Relaxed structures: Fm-3m PbS(110) on I-42m Cu2HgSiTe4(110)

2 cells of PbS(110) on 1 of Cu2HgSiTe4(110), with [1-12] along [1-11]; the film is strained by +3.0% and −0.8% in the plane and −1.8% along its normal. The learned potential PET-MAD placed the film on the substrate, for up to three pairs of terminations. DFT then relaxed up to 6 Å on each side of the interface, with the rest of the substrate held and the rest of the film rigid, and the same atoms of each slab alone.

The interface (12 Cu, 6 Hg, 22 Pb, 22 S, 6 Si and 24 Te atoms), relaxed in r2SCAN+rVV10:
92
Lattice="7.3147 0 0 -2.1922 6.9785 0 0 0 64" pbc="T T F"
Te 6.48 0.96 7.673
Cu 4.273 0.499 8.524
Te 5.495 4.478 9.639
Si 7.286 0.018 9.794
Te 2.431 0.739 10.091
Hg 3.092 3.498 10.455
Te 6.084 0.94 11.876
Cu 6.084 3.532 11.968
Cu 1.551 6.949 12.153
Te 1.226 4.424 12.31
Hg 0 0 14.262
Te 2.676 0.945 14.262
Si 2.561 3.489 14.262
Te 5.023 4.142 14.262
Te 1.273 4.435 16.245
Cu 3.657 0 16.426
Cu -1.096 3.489 16.426
Te 6.027 0.945 16.607
Si 0 0 18.59
Te 2.461 0.653 18.59
Hg 2.561 3.489 18.59
Te 5.237 4.435 18.59
Te 6.027 0.945 20.573
Cu 3.657 0 20.754
Cu -1.096 3.489 20.754
Te 1.273 4.435 20.936
Hg 0 0 22.919
Te 2.676 0.945 22.919
Si 2.561 3.489 22.919
Te 5.023 4.142 22.919
Te 1.273 4.435 24.901
Cu 3.657 0 25.083
Cu -1.096 3.489 25.083
Te 6.027 0.945 25.264
Si 0 0 27.247
Te 2.461 0.653 27.247
Hg 2.561 3.489 27.247
Te 5.237 4.435 27.247
Te 5.975 0.963 29.191
Cu -1.055 3.505 29.406
Cu 3.53 0.059 29.534
Te 1.317 4.447 29.556
Hg -1.745 6.926 31.051
Si 2.577 3.515 31.539
Te 5.087 4.189 31.573
Te 2.85 0.981 31.841
Te 1.414 4.628 33.42
Cu -1.067 4.042 33.761
Pb 1.046 2.192 35.754
Pb 3.471 5.665 35.777
S 3.412 0.379 35.912
S 5.935 3.82 35.902
S 2.289 3.881 37.574
S 7.052 0.414 37.73
Pb 4.63 2.051 37.747
Pb -0.095 5.686 37.722
S 3.383 0.37 39.948
Pb 0.957 2.134 39.903
Pb 3.597 5.639 39.915
S 5.959 3.886 39.973
S 7.041 0.393 41.911
Pb 4.665 2.138 41.911
S 2.288 3.882 41.911
Pb -0.089 5.627 41.911
S 3.384 0.393 43.976
Pb 1.007 2.138 43.976
S 5.945 3.882 43.976
Pb 3.569 5.627 43.976
S 7.041 0.393 46.04
Pb 4.665 2.138 46.04
S 2.288 3.882 46.04
Pb -0.089 5.627 46.04
S 3.384 0.393 48.105
Pb 1.007 2.138 48.105
S 5.945 3.882 48.105
Pb 3.569 5.627 48.105
S 7.041 0.393 50.169
Pb 4.665 2.138 50.169
S 2.288 3.882 50.169
Pb -0.089 5.627 50.169
S 3.461 0.333 52.129
S 6.023 3.822 52.129
Pb 0.975 2.165 52.158
Pb 3.536 5.654 52.158
Pb 4.645 2.149 54.41
Pb -0.109 5.638 54.41
S 7.034 0.392 54.479
S 2.281 3.881 54.479
S 3.468 0.325 56.218
S 6.029 3.814 56.218
Pb 0.848 2.252 56.296
Pb 3.41 5.741 56.296

The strained slab of Fm-3m PbS(110) alone (22 Pb and 22 S atoms), relaxed in r2SCAN+rVV10:
44
Lattice="7.3147 0 0 -2.1922 6.9785 0 0 0 33.6" pbc="T T F"
Pb 0.845 2.26 6.567
Pb 3.405 5.749 6.566
S 3.441 0.354 6.656
S 6.002 3.843 6.657
S 7.032 0.403 8.351
Pb 4.626 2.168 8.439
S 2.279 3.893 8.352
Pb -0.127 5.658 8.439
S 3.454 0.346 10.736
Pb 0.952 2.184 10.693
S 6.015 3.835 10.737
Pb 3.513 5.673 10.694
S 7.046 0.394 12.673
Pb 4.669 2.139 12.673
S 2.292 3.883 12.673
Pb -0.084 5.628 12.673
S 3.389 0.394 14.738
Pb 1.012 2.139 14.738
S 5.95 3.883 14.738
Pb 3.573 5.628 14.738
S 7.046 0.394 16.802
Pb 4.669 2.139 16.802
S 2.292 3.883 16.802
Pb -0.084 5.628 16.802
S 3.389 0.394 18.867
Pb 1.012 2.139 18.867
S 5.95 3.883 18.867
Pb 3.573 5.628 18.867
S 7.046 0.394 20.931
Pb 4.669 2.139 20.931
S 2.292 3.883 20.931
Pb -0.084 5.628 20.931
S 3.466 0.334 22.891
Pb 0.979 2.166 22.92
S 6.027 3.823 22.891
Pb 3.541 5.656 22.92
S 7.039 0.393 25.241
Pb 4.649 2.15 25.172
S 2.285 3.883 25.241
Pb -0.104 5.64 25.172
S 3.472 0.326 26.98
S 6.034 3.815 26.98
Pb 0.853 2.253 27.058
Pb 3.414 5.742 27.058
